Relaxed structures: Cs2Ag2HfSe4

In Cs2Ag2HfSe4, one Hf atom in 4 was replaced by Sc, Ti or Nb. All runs used one cell of 36 atoms, in which the atoms and the lattice relaxed.

Sc substituting for Hf in Cs2Ag2HfSe4 (C222), 1 in 4, relaxed in r2SCAN:
36
Lattice="-3.1631 -7.2511 -6.3141 -3.1631 7.2511 -6.3141 12.6511 0 0.0007" pbc="T T T"
Ag -0.017 0.001 -12.622
Se -4.638 -1.494 -11.155
Se 1.723 -1.497 -11.191
Se -1.69 1.504 -11.156
Se 4.6 1.489 -11.187
Ag -3.17 0.013 -9.481
Ag 3.167 -0.013 -9.468
Cs 1.572 -3.69 -7.987
Cs 7.951 -3.652 -8.033
Cs -1.568 3.673 -7.994
Cs 4.694 3.669 -8.021
Se -1.712 -1.479 -7.758
Se 1.718 1.483 -7.752
Se 4.601 -1.504 -7.735
Se 8.041 1.499 -7.739
Hf -3.161 0 -6.318
Ag 0 -0.005 -6.314
Hf 3.16 0 -6.31
Ag 6.325 0 -6.314
Se 1.711 -1.479 -4.869
Se 8.049 -1.504 -4.892
Se -1.719 1.483 -4.876
Se 4.61 1.499 -4.888
Cs -1.573 -3.69 -4.641
Cs 4.699 -3.652 -4.595
Cs 1.567 3.673 -4.634
Cs 7.956 3.669 -4.606
Ag 9.483 -0.013 -3.16
Ag 3.169 0.013 -3.147
Se 4.637 -1.494 -1.472
Se 1.689 1.504 -1.472
Se 10.927 -1.497 -1.437
Se 8.05 1.489 -1.44
Ag 0.016 0.001 -0.006
Sc 3.163 0.001 0
Hf 9.488 -0.001 0.001

Sc substituting for Hf in Cs2Ag2HfSe4 (C222), 1 in 4, relaxed in PBEsol:
36
Lattice="-3.1032 -7.0983 -6.2008 -3.1032 7.0983 -6.2008 12.4107 0 0.001" pbc="T T T"
Ag -0.009 0.001 -12.396
Se 1.665 -1.489 -10.965
Se 4.537 1.482 -10.962
Se -4.57 -1.483 -10.936
Se -1.637 1.494 -10.937
Ag -3.109 0.013 -9.305
Ag 3.106 -0.013 -9.297
Cs 7.797 -3.573 -7.878
Cs 4.604 3.592 -7.867
Cs 1.541 -3.611 -7.834
Cs -1.535 3.592 -7.842
Se -1.656 -1.473 -7.644
Se 4.539 -1.496 -7.621
Se 1.66 1.475 -7.637
Se 7.864 1.492 -7.624
Sc 0 -7.097 -6.201
Hf -3.101 0 -6.204
Ag 0 -0.006 -6.201
Hf 3.1 0 -6.197
Ag 6.205 0.002 -6.2
Se 1.655 -1.473 -4.757
Se 7.871 -1.496 -4.779
Se -1.661 1.475 -4.764
Se 4.546 1.492 -4.776
Cs -1.542 -3.611 -4.567
Cs 1.534 3.592 -4.559
Cs 4.613 -3.573 -4.522
Cs 7.806 3.592 -4.533
Ag 3.108 0.013 -3.096
Ag 9.303 -0.013 -3.103
Se 4.569 -1.483 -1.465
Se 1.636 1.494 -1.464
Se 10.744 -1.489 -1.435
Se 7.873 1.482 -1.438
Ag 0.008 0.001 -0.005
Hf 9.308 -0.001 0.001

Ti substituting for Hf in Cs2Ag2HfSe4 (C222), 1 in 4, relaxed in r2SCAN:
36
Lattice="-3.1607 -7.2261 -6.2987 -3.1607 7.2261 -6.2987 12.6429 0 0" pbc="T T T"
Ag -6.299 0 -12.596
Se -4.539 -1.461 -11.233
Se 1.708 -1.485 -11.161
Se -1.783 1.454 -11.232
Se 4.614 1.492 -11.162
Ag -3.161 -0.003 -9.476
Ag 3.161 0.003 -9.442
Cs 1.582 -3.638 -7.979
Cs 7.909 -3.615 -8.003
Cs -1.588 3.634 -7.994
Cs 4.74 3.621 -7.986
Se -1.709 -1.49 -7.747
Se 4.604 -1.496 -7.725
Se 1.717 1.499 -7.724
Se 8.031 1.487 -7.749
Hf 6.321 -7.223 -6.299
Hf -3.16 0 -6.312
Ag 0 -0.001 -6.299
Hf 3.16 0 -6.286
Ag 6.321 0.001 -6.299
Ti 0 7.223 -6.299
Se 8.039 -1.496 -4.872
Se -1.717 1.499 -4.874
Se 1.709 -1.49 -4.85
Se 4.612 1.487 -4.848
Cs -1.582 -3.638 -4.619
Cs 4.734 -3.615 -4.594
Cs 1.588 3.634 -4.603
Cs 7.903 3.621 -4.611
Ag 9.482 0.003 -3.155
Ag 3.161 -0.003 -3.122
Se 4.539 -1.461 -1.365
Se 10.935 -1.485 -1.437
Se 1.783 1.454 -1.366
Se 8.029 1.492 -1.435
Ag 6.299 0 -0.002

Ti substituting for Hf in Cs2Ag2HfSe4 (C222), 1 in 4, relaxed in PBEsol:
36
Lattice="-3.0976 -7.0877 -6.1784 -3.0976 7.0877 -6.1784 12.3903 0 0" pbc="T T T"
Se -4.47 -1.46 -10.999
Se -1.727 1.452 -10.997
Se 1.648 -1.478 -10.922
Se 4.549 1.485 -10.923
Ag -3.1 -0.003 -9.298
Ag 3.099 0.003 -9.261
Cs 1.549 -3.563 -7.815
Cs 7.753 -3.548 -7.84
Cs -1.553 3.557 -7.833
Cs 4.642 3.555 -7.821
Se -1.648 -1.482 -7.628
Se 4.537 -1.49 -7.601
Se 1.659 1.492 -7.6
Se 7.843 1.48 -7.629
Hf 6.195 -7.084 -6.178
Hf -3.098 0 -6.194
Ag 0 -0.001 -6.178
Hf 3.098 0 -6.163
Ag 6.195 0.002 -6.178
Ag -3.074 7.087 -6.177
Ti 0 7.084 -6.178
Se 7.854 -1.49 -4.756
Se -1.659 1.492 -4.757
Se 1.648 -1.482 -4.729
Se 4.547 1.48 -4.728
Cs -1.549 -3.563 -4.542
Cs 4.638 -3.548 -4.517
Cs 1.553 3.557 -4.524
Cs 7.749 3.555 -4.536
Ag 3.1 -0.003 -3.059
Ag 9.291 0.003 -3.096
Se 4.47 -1.46 -1.358
Se 10.743 -1.478 -1.435
Se 1.727 1.452 -1.36
Se 7.841 1.485 -1.433
Ag 6.172 0 -0.001

Nb substituting for Hf in Cs2Ag2HfSe4 (C222), 1 in 4, spin-polarized, relaxed in r2SCAN:
36
Lattice="-3.1669 -7.2437 -6.3055 -3.1669 7.2437 -6.3055 12.6681 0 -0.0001" pbc="T T T"
Ag 6.332 0 -12.609
Se -4.587 -1.503 -11.216
Se 1.72 -1.49 -11.172
Se -1.747 1.498 -11.216
Se 4.615 1.496 -11.172
Ag -3.167 -0.004 -9.467
Ag 3.167 0.003 -9.453
Cs 1.588 -3.626 -7.999
Cs 7.921 -3.623 -8
Cs -1.593 3.626 -8.006
Cs 4.752 3.623 -7.993
Se 8.046 1.489 -7.752
Se -1.712 -1.494 -7.748
Se 4.613 -1.494 -7.735
Se 1.722 1.498 -7.732
Hf 6.334 -7.241 -6.306
Hf -3.167 0 -6.317
Ag 0 0 -6.306
Hf 3.167 0 -6.294
Ag 6.334 0 -6.306
Nb 0 7.241 -6.306
Se 1.713 -1.494 -4.863
Se 8.055 -1.494 -4.877
Se -1.722 1.498 -4.879
Se 4.622 1.489 -4.859
Cs -1.588 -3.626 -4.612
Cs 4.747 -3.623 -4.611
Cs 1.593 3.626 -4.605
Cs 7.916 3.623 -4.618
Ag 9.501 0.003 -3.159
Ag 3.167 -0.004 -3.144
Se 4.587 -1.503 -1.395
Se 10.949 -1.49 -1.439
Se 1.747 1.498 -1.396
Se 8.053 1.496 -1.439
Ag 6.336 0 -0.002

Nb substituting for Hf in Cs2Ag2HfSe4 (C222), 1 in 4, spin-polarized, relaxed in PBEsol:
36
Lattice="-3.1006 -7.1138 -6.1778 -3.1006 7.1138 -6.1778 12.404 0 -0.0009" pbc="T T T"
Se -4.51 -1.497 -10.977
Se -1.692 1.493 -10.97
Se 1.653 -1.483 -10.922
Se 4.551 1.49 -10.922
Ag -3.102 -0.008 -9.286
Ag 3.102 0.004 -9.261
Cs 7.748 -3.556 -7.827
Cs 1.554 -3.547 -7.827
Cs -1.555 3.548 -7.833
Cs 4.662 3.553 -7.817
Se -1.65 -1.491 -7.624
Se 4.542 -1.49 -7.602
Se 1.663 1.495 -7.597
Se 7.852 1.484 -7.629
Ag -3.09 -7.11 -6.178
Ag 3.091 -7.11 -6.178
Hf 6.202 -7.111 -6.178
Hf -3.101 -0.001 -6.195
Ag 0 -0.002 -6.178
Hf 3.102 -0.001 -6.161
Ag 6.202 0.002 -6.178
Se 7.863 -1.49 -4.755
Se -1.662 1.495 -4.759
Se 1.651 -1.491 -4.732
Se 4.553 1.484 -4.728
Cs 4.657 -3.556 -4.53
Cs -1.553 -3.547 -4.53
Cs 1.556 3.548 -4.523
Cs 7.743 3.553 -4.54
Ag 3.103 -0.008 -3.07
Ag 9.303 0.004 -3.096
Se 4.511 -1.497 -1.379
Se 10.752 -1.483 -1.435
Se 1.693 1.493 -1.386
Se 7.854 1.49 -1.435
Nb 3.101 0.001 0
